Relaxed structures: Fm-3m Ar(111) on P63mc GaN(0001)A

3 cells of Ar(111) on 4 of GaN(0001)A, with [11-2] along [11-20]; the film is strained by +0.4% and +0.4% in the plane and −0.1% along its normal. The learned potential PET-MAD placed the film on the substrate, for up to three pairs of terminations. DFT then relaxed up to 6 Å on each side of the interface, with the rest of the substrate held and the rest of the film rigid, and the same atoms of each slab alone.

The interface (Ar21Ga36N36), relaxed in r2SCAN+rVV10:
93
Lattice="6.3647 0 0 -3.1824 5.512 0 0 0 57.6" pbc="T T F"
N 1.593 0.886 6.672
N -0.026 3.689 6.674
N 3.21 3.69 6.672
Ga -1.589 4.594 7.217
Ga 0.217 1.96 7.279
Ga 2.969 1.961 7.278
Ga 1.592 4.343 7.279
N -0.011 1.831 9.213
N 3.195 1.831 9.212
N -1.59 4.594 9.236
N 1.592 4.606 9.211
Ga 1.593 0.893 9.847
Ga 4.774 0.918 9.845
Ga -0.022 3.688 9.846
Ga 3.207 3.688 9.847
N 1.591 0.919 11.795
N 4.774 0.919 11.795
N 0 3.675 11.795
N 3.182 3.675 11.795
Ga 0 1.837 12.434
Ga 3.182 1.837 12.434
Ga -1.591 4.593 12.434
Ga 1.591 4.593 12.434
N 0 1.837 14.387
N 3.182 1.837 14.387
N -1.591 4.593 14.387
N 1.591 4.593 14.387
Ga 1.591 0.919 15.026
Ga 4.774 0.919 15.026
Ga 0 3.675 15.026
Ga 3.182 3.675 15.026
N 1.591 0.919 16.978
N 4.774 0.919 16.978
N 0 3.675 16.978
N 3.182 3.675 16.978
Ga 0 1.837 17.617
Ga 3.182 1.837 17.617
Ga -1.591 4.593 17.617
Ga 1.591 4.593 17.617
N 0 1.837 19.569
N 3.182 1.837 19.569
N -1.591 4.593 19.569
N 1.591 4.593 19.569
Ga 1.591 0.919 20.208
Ga 4.774 0.919 20.208
Ga 0 3.675 20.208
Ga 3.182 3.675 20.208
N 1.591 0.919 22.161
N 4.774 0.919 22.161
N 0 3.675 22.161
N 3.182 3.675 22.161
Ga 0 1.837 22.8
Ga 3.182 1.837 22.8
Ga -1.591 4.593 22.8
Ga 1.591 4.593 22.8
N 3.182 1.837 24.721
N 0 1.871 24.764
N -1.562 4.576 24.764
N 1.562 4.576 24.764
Ga 1.577 0.91 25.329
Ga 4.788 0.91 25.329
Ga 3.182 3.691 25.33
Ga 0 3.675 25.572
N 1.611 0.93 27.253
N 4.754 0.93 27.253
N 3.182 3.651 27.254
Ga 3.182 1.837 27.547
N 0 3.675 27.718
Ga 0 1.64 28.14
Ga -1.763 4.692 28.143
Ga 1.762 4.692 28.142
N 0 0.002 29.266
Ar 3.199 1.769 30.58
Ar 0.048 3.575 31.36
Ar 3.272 4.926 32.599
Ar 1.164 2.778 34.865
Ar 4.311 1.04 34.961
Ar -1.84 4.636 35.8
Ar 2.478 0.958 38.634
Ar -0.705 2.795 38.634
Ar 2.478 4.633 38.634
Ar 4.599 0.958 41.618
Ar 1.417 2.795 41.618
Ar -1.766 4.633 41.618
Ar 0.356 0.958 44.603
Ar 3.539 2.795 44.603
Ar 0.356 4.633 44.603
Ar 2.459 0.921 47.732
Ar -0.723 2.759 47.732
Ar 2.459 4.596 47.732
Ar 4.584 0.931 50.812
Ar 1.401 2.768 50.812
Ar -1.781 4.606 50.812

The strained slab of Fm-3m Ar(111) alone (Ar21), relaxed in r2SCAN+rVV10:
21
Lattice="6.3647 0 0 -3.1824 5.512 0 0 0 32" pbc="T T F"
Ar 4.549 0.973 6.82
Ar 1.376 2.801 6.821
Ar -1.8 4.646 6.83
Ar 0.293 0.966 9.886
Ar 3.49 2.804 9.889
Ar 0.297 4.638 9.888
Ar 2.523 0.953 13.002
Ar -0.66 2.79 13.002
Ar 2.523 4.628 13.002
Ar 4.644 0.953 15.987
Ar 1.462 2.79 15.987
Ar -1.72 4.628 15.987
Ar 0.401 0.953 18.972
Ar 3.584 2.79 18.972
Ar 0.401 4.628 18.972
Ar 2.504 0.916 22.101
Ar -0.678 2.754 22.101
Ar 2.504 4.591 22.101
Ar 4.629 0.926 25.18
Ar 1.446 2.763 25.18
Ar -1.736 4.601 25.18

The interface (Ar21Ga36N36), relaxed in r2SCAN+rVV10:
93
Lattice="6.3647 0 0 -3.1824 5.512 0 0 0 57.6" pbc="T T F"
Ga 3.207 3.675 6.572
N 3.183 3.672 8.504
N 1.587 0.918 8.651
N 4.774 0.918 8.65
N -0.002 3.671 8.652
Ga -0.001 1.836 9.045
Ga 3.182 1.805 9.096
Ga -1.565 4.608 9.097
Ga 1.565 4.607 9.094
N 0.001 1.837 11.109
N 3.183 1.847 11.105
N -1.599 4.588 11.105
N 1.6 4.588 11.104
Ga 1.589 0.92 11.677
Ga 4.778 0.92 11.677
Ga 0.001 3.671 11.677
Ga 3.183 3.675 11.701
N 1.591 0.919 13.661
N 4.774 0.919 13.661
N 0 3.675 13.661
N 3.182 3.675 13.661
Ga 0 1.837 14.3
Ga 3.182 1.837 14.3
Ga -1.591 4.593 14.3
Ga 1.591 4.593 14.3
N 0 1.837 16.252
N 3.182 1.837 16.252
N -1.591 4.593 16.252
N 1.591 4.593 16.252
Ga 1.591 0.919 16.891
Ga 4.774 0.919 16.891
Ga 0 3.675 16.891
Ga 3.182 3.675 16.891
N 1.591 0.919 18.843
N 4.774 0.919 18.843
N 0 3.675 18.843
N 3.182 3.675 18.843
Ga 0 1.837 19.482
Ga 3.182 1.837 19.482
Ga -1.591 4.593 19.482
Ga 1.591 4.593 19.482
N 0 1.837 21.435
N 3.182 1.837 21.435
N -1.591 4.593 21.435
N 1.591 4.593 21.435
Ga 1.591 0.919 22.074
Ga 4.774 0.919 22.074
Ga 0 3.675 22.074
Ga 3.182 3.675 22.074
N 1.591 0.919 24.026
N 4.774 0.919 24.026
N 0 3.675 24.026
N 3.182 3.675 24.026
Ga 0 1.837 24.665
Ga 3.182 1.837 24.665
Ga -1.591 4.593 24.665
Ga 1.591 4.593 24.665
N -0.005 1.839 26.628
N 3.187 1.838 26.627
N -1.589 4.588 26.627
N 1.592 4.592 26.597
Ga 1.591 0.918 27.17
Ga 4.773 0.877 27.291
Ga 0.035 3.693 27.292
Ga 3.15 3.693 27.29
N 1.591 0.917 29.236
N 4.773 0.898 29.234
N 0.017 3.682 29.237
N 3.166 3.683 29.23
Ga -0.046 1.861 29.501
Ga 3.229 1.864 29.498
Ga -1.592 4.537 29.5
Ar 2.054 3.915 32.426
Ar 2.147 0.19 32.663
Ar -1.059 2.067 32.705
Ar 3.614 2.699 35.748
Ar 0.471 4.514 35.723
Ar 0.462 0.85 35.761
Ar 2.786 0.833 38.79
Ar -0.397 2.671 38.79
Ar 2.785 4.508 38.79
Ar 4.907 0.833 41.775
Ar 1.725 2.671 41.775
Ar -1.458 4.508 41.775
Ar 0.664 0.833 44.759
Ar 3.846 2.671 44.759
Ar 0.664 4.508 44.759
Ar 2.767 0.797 47.888
Ar -0.415 2.634 47.888
Ar 2.767 4.471 47.888
Ar 4.891 0.806 50.968
Ar 1.709 2.644 50.968
Ar -1.473 4.481 50.968
